Relaxed structures from a DFT study of H2O adsorbed on bare cubic TaN(100), distorted

They can include metastable forms and reference structures, such as a clean host or a free molecule. Learned potentials proposed many of the starting structures, and made any amorphous part.

A slab (H2N48OTa48), relaxed in r2SCAN+rVV10 with the first 32 atoms held:
99
Lattice="12.4087 0 0 0 12.4087 0 0 0 22" pbc="T T F"
N 0 0 5
N 3.102 0 5
N 6.204 0 5
N 9.306 0 5
Ta 1.551 1.551 5
Ta 4.653 1.551 5
Ta 7.755 1.551 5
Ta 10.858 1.551 5
N 0 3.102 5
N 3.102 3.102 5
N 6.204 3.102 5
N 9.306 3.102 5
Ta 1.551 4.653 5
Ta 4.653 4.653 5
Ta 7.755 4.653 5
Ta 10.858 4.653 5
N 0 6.204 5
N 3.102 6.204 5
N 6.204 6.204 5
N 9.306 6.204 5
Ta 1.551 7.755 5
Ta 4.653 7.755 5
Ta 7.755 7.755 5
Ta 10.858 7.755 5
N 0 9.306 5
N 3.102 9.306 5
N 6.204 9.306 5
N 9.306 9.306 5
Ta 1.551 10.858 5
Ta 4.653 10.858 5
Ta 7.755 10.858 5
Ta 10.858 10.858 5
N 4.601 1.367 7.103
N 10.843 1.383 7.144
N 1.598 1.744 7.102
N 7.769 1.715 7.148
Ta 9.443 3.109 7.114
N 1.591 4.465 7.095
N 7.751 4.482 7.149
N 4.625 4.846 7.072
N 10.851 4.828 7.143
Ta 9.16 6.194 7.114
N 4.599 7.569 7.104
N 10.84 7.586 7.142
N 1.606 7.941 7.105
N 7.778 7.93 7.135
Ta 9.453 9.317 7.113
N 1.597 10.671 7.101
N 7.759 10.683 7.143
N 4.608 11.047 7.101
N 10.86 11.032 7.147
Ta 9.166 12.398 7.113
Ta 0.15 0.002 7.193
Ta 2.884 0.003 7.16
Ta 3.32 3.114 7.17
Ta 6.051 3.103 7.204
Ta 12.317 3.103 7.232
Ta 0.149 6.208 7.192
Ta 2.893 6.198 7.169
Ta 6.283 6.202 7.237
Ta 3.321 9.31 7.16
Ta 6.056 9.302 7.191
Ta 12.325 9.306 7.229
Ta 6.29 12.406 7.231
Ta 7.629 1.426 9.245
Ta 4.776 1.458 9.223
Ta 1.431 1.626 9.219
Ta 10.981 1.665 9.239
Ta 10.973 4.54 9.238
Ta 1.417 4.583 9.219
Ta 7.632 7.638 9.237
Ta 4.786 7.659 9.232
Ta 1.428 7.837 9.225
Ta 10.984 7.875 9.239
Ta 10.986 10.744 9.245
Ta 1.431 10.78 9.221
Ta 4.772 10.93 9.221
Ta 7.631 10.968 9.241
N 9.316 3.099 9.344
Ta 4.743 4.702 9.263
Ta 7.618 4.778 9.255
N 9.296 6.201 9.348
N 9.318 9.311 9.347
N 9.3 12.406 9.349
N 3.122 3.09 9.359
N 3.057 6.214 9.376
N 3.136 9.306 9.354
N 3.066 12.406 9.364
N 12.376 0.002 9.548
N 6.254 3.086 9.527
N 12.371 6.208 9.545
N 6.236 9.303 9.54
N 0.023 3.105 9.902
N 0.023 9.31 9.923
N 6.181 12.4 9.923
N 6.215 6.232 9.979
O 4.595 4.669 11.516
H 5.242 5.38 11.702
H 3.729 5.011 11.783

A slab (H2N48OTa48), relaxed in r2SCAN+rVV10 with the first 32 atoms held:
99
Lattice="12.4087 0 0 0 12.4087 0 0 0 22" pbc="T T F"
N 0 0 5
N 3.102 0 5
N 6.204 0 5
N 9.306 0 5
Ta 1.551 1.551 5
Ta 4.653 1.551 5
Ta 7.755 1.551 5
Ta 10.858 1.551 5
N 0 3.102 5
N 3.102 3.102 5
N 6.204 3.102 5
N 9.306 3.102 5
Ta 1.551 4.653 5
Ta 4.653 4.653 5
Ta 7.755 4.653 5
Ta 10.858 4.653 5
N 0 6.204 5
N 3.102 6.204 5
N 6.204 6.204 5
N 9.306 6.204 5
Ta 1.551 7.755 5
Ta 4.653 7.755 5
Ta 7.755 7.755 5
Ta 10.858 7.755 5
N 0 9.306 5
N 3.102 9.306 5
N 6.204 9.306 5
N 9.306 9.306 5
Ta 1.551 10.858 5
Ta 4.653 10.858 5
Ta 7.755 10.858 5
Ta 10.858 10.858 5
N 4.603 1.369 7.104
N 10.845 1.383 7.145
N 1.602 1.741 7.104
N 7.769 1.719 7.149
Ta 9.445 3.107 7.114
N 1.593 4.464 7.098
N 7.754 4.481 7.146
N 4.622 4.848 7.068
N 10.852 4.825 7.144
Ta 9.16 6.193 7.115
N 4.598 7.571 7.105
N 10.839 7.586 7.143
N 1.604 7.942 7.106
N 7.778 7.929 7.136
Ta 9.452 9.319 7.112
N 1.596 10.67 7.1
N 7.759 10.685 7.143
N 4.612 11.048 7.1
N 10.86 11.034 7.147
Ta 9.167 12.402 7.115
Ta 0.151 0.003 7.193
Ta 2.887 0 7.16
Ta 6.293 0 7.235
Ta 3.324 3.112 7.172
Ta 6.053 3.106 7.204
Ta 12.321 3.103 7.23
Ta 0.149 6.207 7.194
Ta 2.89 6.199 7.164
Ta 6.283 6.199 7.236
Ta 3.321 9.314 7.16
Ta 6.056 9.302 7.191
Ta 12.323 9.306 7.23
Ta 4.777 1.447 9.225
Ta 7.633 1.426 9.245
Ta 1.43 1.631 9.222
Ta 10.985 1.668 9.241
Ta 10.979 4.537 9.242
Ta 1.423 4.58 9.22
Ta 7.631 7.636 9.238
Ta 4.788 7.653 9.231
Ta 1.43 7.837 9.222
Ta 10.985 7.877 9.24
Ta 10.988 10.746 9.244
Ta 1.436 10.784 9.22
Ta 4.773 10.922 9.219
Ta 7.635 10.965 9.24
N 9.317 3.099 9.345
Ta 4.739 4.711 9.266
Ta 7.62 4.777 9.254
N 9.296 6.2 9.346
N 9.32 9.311 9.346
N 3.124 3.09 9.358
N 3.06 6.216 9.356
N 3.138 9.302 9.356
N 3.068 12.406 9.366
N 9.303 12.406 9.351
N 12.379 0.003 9.547
N 6.248 3.083 9.544
N 12.372 6.208 9.541
N 6.239 9.301 9.54
N 0.024 3.105 9.917
N 0.027 9.312 9.917
N 6.184 12.396 9.918
N 6.221 6.226 9.987
O 4.643 4.637 11.519
H 5.367 5.272 11.699
H 4.948 3.774 11.834

A slab (H2N48OTa48), relaxed in r2SCAN+rVV10 with the first 32 atoms held:
99
Lattice="12.4087 0 0 0 12.4087 0 0 0 22" pbc="T T F"
N 0 0 5
N 3.102 0 5
N 6.204 0 5
N 9.306 0 5
Ta 1.551 1.551 5
Ta 4.653 1.551 5
Ta 7.755 1.551 5
Ta 10.858 1.551 5
N 0 3.102 5
N 3.102 3.102 5
N 6.204 3.102 5
N 9.306 3.102 5
Ta 1.551 4.653 5
Ta 4.653 4.653 5
Ta 7.755 4.653 5
Ta 10.858 4.653 5
N 0 6.204 5
N 3.102 6.204 5
N 6.204 6.204 5
N 9.306 6.204 5
Ta 1.551 7.755 5
Ta 4.653 7.755 5
Ta 7.755 7.755 5
Ta 10.858 7.755 5
N 0 9.306 5
N 3.102 9.306 5
N 6.204 9.306 5
N 9.306 9.306 5
Ta 1.551 10.858 5
Ta 4.653 10.858 5
Ta 7.755 10.858 5
Ta 10.858 10.858 5
N 4.601 1.367 7.103
N 10.843 1.383 7.144
N 1.597 1.743 7.102
N 7.768 1.716 7.148
Ta 9.442 3.108 7.114
N 1.591 4.465 7.095
N 7.751 4.483 7.148
N 4.624 4.846 7.073
N 10.851 4.827 7.143
Ta 9.16 6.195 7.114
N 4.599 7.569 7.104
N 10.841 7.585 7.143
N 1.606 7.94 7.105
N 7.777 7.93 7.135
Ta 9.453 9.315 7.113
N 1.597 10.671 7.101
N 7.76 10.683 7.143
N 4.608 11.047 7.101
N 10.858 11.031 7.146
Ta 9.166 12.4 7.113
Ta 0.15 0.001 7.194
Ta 2.884 0.003 7.16
Ta 3.319 3.113 7.17
Ta 6.05 3.104 7.204
Ta 12.317 3.103 7.232
Ta 0.149 6.207 7.192
Ta 2.893 6.197 7.169
Ta 6.282 6.202 7.238
Ta 3.321 9.31 7.16
Ta 6.056 9.301 7.191
Ta 12.325 9.305 7.229
Ta 6.291 12.407 7.231
Ta 7.628 1.427 9.245
Ta 4.775 1.459 9.223
Ta 1.431 1.625 9.219
Ta 10.98 1.665 9.239
Ta 10.973 4.54 9.238
Ta 1.417 4.582 9.22
Ta 7.633 7.64 9.236
Ta 4.785 7.66 9.232
Ta 1.428 7.837 9.225
Ta 10.984 7.874 9.24
Ta 10.985 10.743 9.244
Ta 1.431 10.779 9.221
Ta 4.772 10.93 9.221
Ta 7.631 10.968 9.24
N 9.316 3.099 9.345
Ta 4.744 4.701 9.263
Ta 7.619 4.777 9.253
N 9.295 6.201 9.348
N 9.318 9.31 9.347
N 9.299 12.406 9.349
N 3.122 3.09 9.358
N 3.057 6.214 9.376
N 3.136 9.305 9.354
N 3.066 12.406 9.365
N 12.375 0.001 9.547
N 6.253 3.086 9.528
N 12.372 6.207 9.546
N 6.236 9.303 9.54
N 0.023 3.104 9.9
N 0.023 9.309 9.923
N 6.181 12.401 9.922
N 6.215 6.232 9.975
O 4.599 4.673 11.517
H 5.253 5.378 11.7
H 3.737 5.024 11.785

A slab (H2N48OTa48), relaxed in r2SCAN+rVV10 with the first 32 atoms held:
99
Lattice="12.4087 0 0 0 12.4087 0 0 0 22" pbc="T T F"
N 0 0 5
N 3.102 0 5
N 6.204 0 5
N 9.306 0 5
Ta 1.551 1.551 5
Ta 4.653 1.551 5
Ta 7.755 1.551 5
Ta 10.858 1.551 5
N 0 3.102 5
N 3.102 3.102 5
N 6.204 3.102 5
N 9.306 3.102 5
Ta 1.551 4.653 5
Ta 4.653 4.653 5
Ta 7.755 4.653 5
Ta 10.858 4.653 5
N 0 6.204 5
N 3.102 6.204 5
N 6.204 6.204 5
N 9.306 6.204 5
Ta 1.551 7.755 5
Ta 4.653 7.755 5
Ta 7.755 7.755 5
Ta 10.858 7.755 5
N 0 9.306 5
N 3.102 9.306 5
N 6.204 9.306 5
N 9.306 9.306 5
Ta 1.551 10.858 5
Ta 4.653 10.858 5
Ta 7.755 10.858 5
Ta 10.858 10.858 5
Ta 9.214 0.149 7.142
N 10.957 1.434 7.115
N 4.634 1.505 7.105
N 7.576 1.718 7.12
N 1.6 1.76 7.107
Ta 9.328 2.961 7.147
N 1.632 4.627 7.099
N 7.834 4.645 7.097
N 10.677 4.72 7.142
Ta 9.28 6.4 7.107
N 1.609 7.711 7.087
N 4.681 7.68 7.131
N 10.986 7.678 7.119
N 7.589 7.785 7.137
Ta 9.326 9.159 7.12
Ta 6.061 9.366 7.149
N 1.627 10.682 7.11
N 7.833 10.774 7.121
N 10.795 10.951 7.125
N 4.553 11.061 7.104
Ta 2.877 0.019 7.151
Ta 12.368 3.156 7.214
Ta 3.284 3.264 7.168
Ta 6.043 3.271 7.169
Ta 3.271 6.038 7.163
Ta 0.016 6.081 7.225
Ta 6.075 6.086 7.174
Ta 3.308 9.31 7.167
Ta 12.377 9.32 7.241
Ta 0.16 12.393 7.169
Ta 6.25 12.405 7.233
Ta 4.784 1.441 9.223
Ta 7.648 1.433 9.229
Ta 1.411 1.665 9.228
Ta 10.963 1.685 9.229
Ta 10.967 4.543 9.242
Ta 1.401 4.577 9.232
Ta 4.645 4.678 9.227
Ta 7.686 4.683 9.16
Ta 1.403 7.853 9.212
Ta 10.995 7.888 9.249
Ta 1.41 10.724 9.244
Ta 11.003 10.738 9.233
Ta 4.783 10.999 9.216
Ta 7.633 10.989 9.223
N 3.07 0.02 9.344
N 3.007 6.224 9.312
N 9.3 6.22 9.277
N 9.305 9.329 9.332
N 3.099 3.08 9.38
N 9.263 3.12 9.413
N 6.25 6.213 9.448
Ta 4.696 7.721 9.444
N 3.103 9.324 9.369
N 6.242 9.308 9.387
N 9.334 12.396 9.36
N 6.226 3.097 9.476
N 12.358 6.199 9.54
N 12.378 12.407 9.494
Ta 7.777 7.749 9.837
N 6.211 0.016 9.984
N -0.001 3.114 9.968
N 0.009 9.307 10.027
O 4.575 7.715 11.368
N 7.878 7.756 11.596
H 3.882 8.202 11.822
H 7.878 7.753 12.603

A slab (H2N48OTa48), relaxed in rev-vdW-DF2 with the first 32 atoms held:
99
Lattice="12.4534 0 0 0 12.4534 0 0 0 22.0792" pbc="T T F"
N 0 0 5.018
N 3.113 0 5.018
N 6.226 0 5.018
N 9.339 0 5.018
Ta 1.557 1.557 5.018
Ta 4.67 1.557 5.018
Ta 7.783 1.557 5.018
Ta 10.897 1.557 5.018
N 0 3.113 5.018
N 3.113 3.113 5.018
N 6.226 3.113 5.018
N 9.339 3.113 5.018
Ta 1.557 4.67 5.018
Ta 4.67 4.67 5.018
Ta 7.783 4.67 5.018
Ta 10.897 4.67 5.018
N 0 6.226 5.018
N 3.113 6.226 5.018
N 6.226 6.226 5.018
N 9.339 6.226 5.018
Ta 1.557 7.783 5.018
Ta 4.67 7.783 5.018
Ta 7.783 7.783 5.018
Ta 10.897 7.783 5.018
N 0 9.339 5.018
N 3.113 9.339 5.018
N 6.226 9.339 5.018
N 9.339 9.339 5.018
Ta 1.557 10.897 5.018
Ta 4.67 10.897 5.018
Ta 7.783 10.897 5.018
Ta 10.897 10.897 5.018
N 4.638 1.384 7.148
N 1.577 4.485 7.144
N 4.659 4.854 7.102
N 4.638 7.604 7.147
N 1.582 10.714 7.148
N 4.644 11.078 7.146
Ta 0.131 0.001 7.237
Ta 2.93 0.001 7.179
N 10.883 1.39 7.165
N 1.586 1.74 7.151
N 7.792 1.725 7.17
Ta 3.305 3.125 7.191
Ta 6.088 3.119 7.243
Ta 9.475 3.117 7.161
N 7.782 4.504 7.163
N 10.89 4.837 7.165
Ta 0.131 6.226 7.238
Ta 2.935 6.217 7.184
Ta 9.195 6.222 7.162
N 10.884 7.614 7.163
N 1.59 7.96 7.153
N 7.798 7.954 7.157
Ta 3.304 9.342 7.178
Ta 6.095 9.336 7.233
Ta 9.48 9.342 7.161
N 7.788 10.728 7.165
N 10.891 11.063 7.166
Ta 9.197 12.451 7.16
Ta 6.322 0.002 7.26
Ta 12.351 3.111 7.26
Ta 6.319 6.226 7.265
Ta 12.354 9.336 7.259
Ta 4.764 1.489 9.27
Ta 7.686 1.458 9.279
Ta 1.467 1.572 9.266
Ta 10.992 1.637 9.273
Ta 10.986 4.591 9.273
Ta 1.459 4.66 9.262
Ta 4.726 4.692 9.296
Ta 7.685 4.764 9.284
Ta 4.772 7.742 9.271
Ta 7.69 7.695 9.274
Ta 1.467 7.798 9.267
Ta 10.991 7.866 9.27
Ta 10.994 10.82 9.275
Ta 1.472 10.887 9.263
Ta 4.76 10.921 9.264
Ta 7.688 10.976 9.276
N 3.132 3.097 9.411
N 9.338 3.111 9.405
N 3.074 6.237 9.428
N 9.343 6.225 9.416
N 3.145 9.338 9.41
N 9.34 9.344 9.41
N 3.08 12.45 9.439
N 9.345 12.45 9.413
N 12.421 0.001 9.625
N 6.26 3.096 9.587
N 12.418 6.229 9.622
N 6.255 9.337 9.604
N 0.038 3.115 9.774
N 6.218 6.24 9.846
N 0.042 9.344 9.769
N 6.2 12.439 9.819
O 4.679 4.644 11.568
H 5.374 5.309 11.789
H 5.022 3.779 11.878

A slab (H2N48OTa48), relaxed in vdW-DF2 with the first 32 atoms held:
99
Lattice="12.7711 0 0 0 12.7711 0 0 0 22.6424" pbc="T T F"
N 0 0 5.146
N 3.193 0 5.146
N 6.385 0 5.146
N 9.578 0 5.146
Ta 1.596 1.596 5.146
Ta 4.789 1.596 5.146
Ta 7.981 1.596 5.146
Ta 11.175 1.596 5.146
N 0 3.193 5.146
N 3.193 3.193 5.146
N 6.385 3.193 5.146
N 9.578 3.193 5.146
Ta 1.596 4.789 5.146
Ta 4.789 4.789 5.146
Ta 7.981 4.789 5.146
Ta 11.175 4.789 5.146
N 0 6.385 5.146
N 3.193 6.385 5.146
N 6.385 6.385 5.146
N 9.578 6.385 5.146
Ta 1.596 7.981 5.146
Ta 4.789 7.981 5.146
Ta 7.981 7.981 5.146
Ta 11.175 7.981 5.146
N 0 9.578 5.146
N 3.193 9.578 5.146
N 6.385 9.578 5.146
N 9.578 9.578 5.146
Ta 1.596 11.175 5.146
Ta 4.789 11.175 5.146
Ta 7.981 11.175 5.146
Ta 11.175 11.175 5.146
N 4.73 1.402 7.326
N 1.663 1.807 7.327
Ta 9.65 3.318 7.332
N 1.647 4.624 7.325
N 4.753 4.976 7.286
Ta 9.501 6.256 7.332
N 4.724 7.781 7.33
N 8.046 8.092 7.347
N 1.66 8.189 7.327
Ta 9.657 9.713 7.329
N 1.649 11.01 7.329
N 4.742 11.347 7.326
Ta 9.509 12.641 7.334
Ta 0.188 0.034 7.405
Ta 2.955 0.019 7.377
N 11.126 1.497 7.354
N 8.033 1.694 7.361
Ta 3.438 3.192 7.389
Ta 6.202 3.17 7.424
N 7.891 4.628 7.383
N 11.261 4.95 7.38
Ta 0.182 6.418 7.406
Ta 2.954 6.4 7.379
N 11.118 7.884 7.354
Ta 6.202 9.546 7.404
Ta 3.435 9.571 7.377
N 7.89 11.015 7.377
N 11.275 11.341 7.386
Ta 12.723 3.21 7.508
Ta 6.431 6.365 7.51
Ta 12.724 9.596 7.509
Ta 6.436 12.756 7.516
Ta 7.85 1.427 9.548
Ta 11.32 1.756 9.541
Ta 1.432 4.7 9.549
Ta 7.843 7.819 9.531
Ta 1.448 8.116 9.547
Ta 11.321 8.152 9.542
Ta 1.456 11.08 9.549
Ta 4.936 11.248 9.546
Ta 4.951 1.431 9.559
Ta 1.447 1.736 9.55
N 3.192 3.2 9.596
N 9.609 3.186 9.598
Ta 11.307 4.655 9.569
Ta 4.884 4.838 9.569
Ta 7.821 4.925 9.579
N 3.175 6.393 9.584
N 9.539 6.372 9.601
Ta 4.955 7.821 9.556
N 3.202 9.587 9.586
N 9.614 9.589 9.601
Ta 11.323 11.051 9.573
Ta 7.851 11.296 9.567
N 3.188 12.766 9.59
N 9.561 12.762 9.605
N 12.743 0.026 9.792
N 6.438 3.147 9.797
N 12.727 6.412 9.787
N 6.423 9.548 9.787
N 0.012 3.209 10.296
N 6.405 6.394 10.338
N 0.019 9.596 10.295
N 6.377 12.739 10.29
O 4.726 4.738 11.885
H 5.459 5.315 12.195
H 4.88 3.849 12.257

A slab (H2N48OTa48), relaxed in RPBE with the first 32 atoms held:
99
Lattice="12.5552 0 0 0 12.5552 0 0 0 22.2596" pbc="T T F"
N 0 0 5.059
N 3.139 0 5.059
N 6.277 0 5.059
N 9.416 0 5.059
Ta 1.569 1.569 5.059
Ta 4.708 1.569 5.059
Ta 7.846 1.569 5.059
Ta 10.986 1.569 5.059
N 0 3.139 5.059
N 3.139 3.139 5.059
N 6.277 3.139 5.059
N 9.416 3.139 5.059
Ta 1.569 4.708 5.059
Ta 4.708 4.708 5.059
Ta 7.846 4.708 5.059
Ta 10.986 4.708 5.059
N 0 6.277 5.059
N 3.139 6.277 5.059
N 6.277 6.277 5.059
N 9.416 6.277 5.059
Ta 1.569 7.846 5.059
Ta 4.708 7.846 5.059
Ta 7.846 7.846 5.059
Ta 10.986 7.846 5.059
N 0 9.416 5.059
N 3.139 9.416 5.059
N 6.277 9.416 5.059
N 9.416 9.416 5.059
Ta 1.569 10.986 5.059
Ta 4.708 10.986 5.059
Ta 7.846 10.986 5.059
Ta 10.986 10.986 5.059
Ta 2.937 0 7.25
N 4.663 1.393 7.192
N 10.97 1.399 7.227
N 7.862 1.738 7.231
N 1.617 1.753 7.193
Ta 9.552 3.141 7.208
N 1.608 4.524 7.187
N 7.851 4.537 7.228
N 4.678 4.896 7.163
N 10.974 4.879 7.226
Ta 9.272 6.269 7.209
N 4.657 7.667 7.192
N 10.965 7.676 7.226
N 1.617 8.027 7.196
N 7.873 8.022 7.218
Ta 9.559 9.426 7.207
N 1.609 10.804 7.19
N 7.855 10.813 7.225
N 4.67 11.168 7.189
N 10.983 11.16 7.228
Ta 9.28 12.55 7.209
Ta 0.138 0.002 7.278
Ta 6.362 -0.001 7.296
Ta 3.348 3.149 7.262
Ta 6.137 3.145 7.291
Ta 12.47 3.138 7.292
Ta 0.135 6.279 7.277
Ta 2.939 6.271 7.255
Ta 6.351 6.273 7.297
Ta 3.344 9.422 7.25
Ta 6.143 9.411 7.276
Ta 12.472 9.415 7.293
Ta 7.722 1.445 9.345
Ta 4.826 1.467 9.332
Ta 1.455 1.645 9.331
Ta 11.115 1.683 9.343
Ta 1.447 4.639 9.326
Ta 11.109 4.595 9.343
Ta 7.723 7.734 9.337
Ta 4.837 7.755 9.337
Ta 1.456 7.925 9.331
Ta 11.114 7.965 9.342
Ta 1.462 10.918 9.328
Ta 11.116 10.878 9.345
Ta 4.821 11.049 9.329
Ta 7.724 11.09 9.342
Ta 4.791 4.764 9.381
Ta 7.712 4.832 9.354
N 3.163 3.126 9.488
N 9.438 3.136 9.472
N 3.093 6.29 9.487
N 9.397 6.274 9.474
N 3.178 9.413 9.491
N 9.437 9.421 9.476
N 3.101 12.553 9.502
N 9.403 12.552 9.479
N 12.532 0.002 9.672
N 6.317 3.119 9.665
N 12.526 6.282 9.665
N 6.304 9.413 9.667
N 0.026 3.141 10.013
N 0.029 9.422 10.01
N 6.256 12.542 10.019
N 6.29 6.303 10.078
O 4.717 4.713 11.73
H 5.434 5.375 11.865
H 5.087 3.864 12.036

A slab (H2N48OTa48), relaxed in rev-vdW-DF2 with the first 32 atoms held:
99
Lattice="12.4534 0 0 0 12.4534 0 0 0 22.0792" pbc="T T F"
N 0 0 5.018
N 3.113 0 5.018
N 6.226 0 5.018
N 9.339 0 5.018
Ta 1.557 1.557 5.018
Ta 4.67 1.557 5.018
Ta 7.783 1.557 5.018
Ta 10.897 1.557 5.018
N 0 3.113 5.018
N 3.113 3.113 5.018
N 6.226 3.113 5.018
N 9.339 3.113 5.018
Ta 1.557 4.67 5.018
Ta 4.67 4.67 5.018
Ta 7.783 4.67 5.018
Ta 10.897 4.67 5.018
N 0 6.226 5.018
N 3.113 6.226 5.018
N 6.226 6.226 5.018
N 9.339 6.226 5.018
Ta 1.557 7.783 5.018
Ta 4.67 7.783 5.018
Ta 7.783 7.783 5.018
Ta 10.897 7.783 5.018
N 0 9.339 5.018
N 3.113 9.339 5.018
N 6.226 9.339 5.018
N 9.339 9.339 5.018
Ta 1.557 10.897 5.018
Ta 4.67 10.897 5.018
Ta 7.783 10.897 5.018
Ta 10.897 10.897 5.018
N 4.665 1.505 7.144
N 7.61 1.704 7.148
N 1.598 1.756 7.148
N 1.622 4.643 7.139
N 7.862 4.657 7.131
Ta 9.322 6.395 7.142
N 1.609 7.743 7.131
N 4.707 7.72 7.142
N 11.011 7.719 7.145
N 1.622 10.742 7.147
N 4.575 11.071 7.135
Ta 2.914 0.02 7.18
Ta 9.256 0.13 7.184
N 10.986 1.45 7.154
Ta 9.357 2.982 7.184
Ta 12.411 3.162 7.245
Ta 3.284 3.26 7.194
Ta 6.078 3.273 7.196
N 10.733 4.724 7.171
Ta 0.007 6.121 7.249
Ta 3.262 6.081 7.192
Ta 6.11 6.118 7.205
N 7.641 7.812 7.173
Ta 9.368 9.217 7.156
Ta 3.286 9.335 7.207
Ta 6.115 9.395 7.186
N 7.872 10.816 7.155
N 10.84 10.995 7.164
Ta 0.142 12.44 7.203
Ta 12.418 9.359 7.27
Ta 6.278 12.434 7.256
Ta 7.723 4.687 9.207
Ta 4.777 1.47 9.257
Ta 7.701 1.46 9.265
Ta 1.443 1.644 9.271
Ta 10.989 1.668 9.278
Ta 1.425 4.603 9.275
Ta 10.998 4.567 9.285
Ta 4.666 4.688 9.271
N 9.341 6.243 9.325
Ta 1.431 7.868 9.258
Ta 11.014 7.897 9.284
Ta 1.439 10.785 9.289
Ta 11.025 10.803 9.28
Ta 4.779 11.009 9.256
Ta 7.68 11 9.264
N 3.075 0.017 9.401
N 3.119 3.092 9.427
N 3.026 6.239 9.362
N 6.27 9.34 9.433
N 3.118 9.365 9.438
N 9.337 9.361 9.38
N 9.376 12.443 9.417
N 6.24 3.108 9.514
N 9.304 3.12 9.468
N 6.269 6.237 9.471
Ta 4.704 7.771 9.471
N 12.433 12.451 9.546
N 12.416 6.221 9.579
N 6.232 0.016 9.908
N 0.005 3.114 9.927
Ta 7.81 7.771 9.88
N 0.006 9.339 9.966
O 4.603 7.745 11.409
N 7.899 7.771 11.65
H 3.89 8.207 11.88
H 7.89 7.765 12.665

A slab (H2N48OTa48), relaxed in vdW-DF2 with the first 32 atoms held:
99
Lattice="12.7711 0 0 0 12.7711 0 0 0 22.6424" pbc="T T F"
N 0 0 5.146
N 3.193 0 5.146
N 6.385 0 5.146
N 9.578 0 5.146
Ta 1.596 1.596 5.146
Ta 4.789 1.596 5.146
Ta 7.981 1.596 5.146
Ta 11.175 1.596 5.146
N 0 3.193 5.146
N 3.193 3.193 5.146
N 6.385 3.193 5.146
N 9.578 3.193 5.146
Ta 1.596 4.789 5.146
Ta 4.789 4.789 5.146
Ta 7.981 4.789 5.146
Ta 11.175 4.789 5.146
N 0 6.385 5.146
N 3.193 6.385 5.146
N 6.385 6.385 5.146
N 9.578 6.385 5.146
Ta 1.596 7.981 5.146
Ta 4.789 7.981 5.146
Ta 7.981 7.981 5.146
Ta 11.175 7.981 5.146
N 0 9.578 5.146
N 3.193 9.578 5.146
N 6.385 9.578 5.146
N 9.578 9.578 5.146
Ta 1.596 11.175 5.146
Ta 4.789 11.175 5.146
Ta 7.981 11.175 5.146
Ta 11.175 11.175 5.146
N 11.277 1.476 7.346
N 4.764 1.563 7.322
N 1.649 1.803 7.337
N 7.804 1.767 7.35
N 1.658 4.779 7.311
N 8.055 4.788 7.317
Ta 9.572 6.589 7.327
N 1.653 7.941 7.293
N 7.818 7.999 7.302
Ta 9.598 9.413 7.326
N 1.684 10.985 7.332
N 8.057 11.091 7.342
N 11.121 11.262 7.343
N 4.693 11.392 7.326
Ta 2.944 0.018 7.364
Ta 9.494 0.166 7.35
Ta 9.591 3.034 7.356
Ta 3.374 3.374 7.379
Ta 6.206 3.376 7.38
N 11.013 4.846 7.371
Ta 3.373 6.205 7.378
Ta 6.233 6.252 7.38
N 4.808 7.895 7.352
N 11.306 7.917 7.361
Ta 3.441 9.59 7.383
Ta 6.234 9.628 7.363
Ta 0.181 12.749 7.38
Ta 6.428 0.006 7.488
Ta 12.736 3.228 7.485
Ta 0.02 6.284 7.452
Ta 12.749 9.591 7.496
Ta 7.878 4.827 9.447
Ta 7.862 1.445 9.543
Ta 4.951 1.469 9.533
Ta 1.443 1.745 9.544
Ta 11.304 1.76 9.549
Ta 1.414 4.706 9.549
Ta 4.759 4.814 9.495
N 9.536 6.412 9.524
Ta 1.445 8.073 9.503
Ta 11.327 11.047 9.527
Ta 4.94 11.338 9.521
Ta 7.837 11.318 9.521
N 3.201 0.03 9.575
N 3.172 3.191 9.629
N 9.551 3.222 9.645
Ta 11.297 4.671 9.55
N 3.104 6.414 9.555
Ta 11.343 8.136 9.573
N 3.183 9.579 9.608
N 9.593 9.567 9.586
Ta 1.437 11.015 9.56
N 9.577 12.747 9.604
N 6.419 3.186 9.733
N 6.443 6.406 9.717
N 6.44 9.559 9.655
N 12.74 0.003 9.752
N 12.708 6.385 9.833
Ta 4.854 7.946 9.757
Ta 8.028 7.968 10.187
N 6.395 0.012 10.316
N 12.767 3.21 10.313
N 0.018 9.581 10.336
O 4.713 7.942 11.715
N 8.136 7.98 11.973
H 4.017 8.407 12.202
H 8.153 7.973 12.983
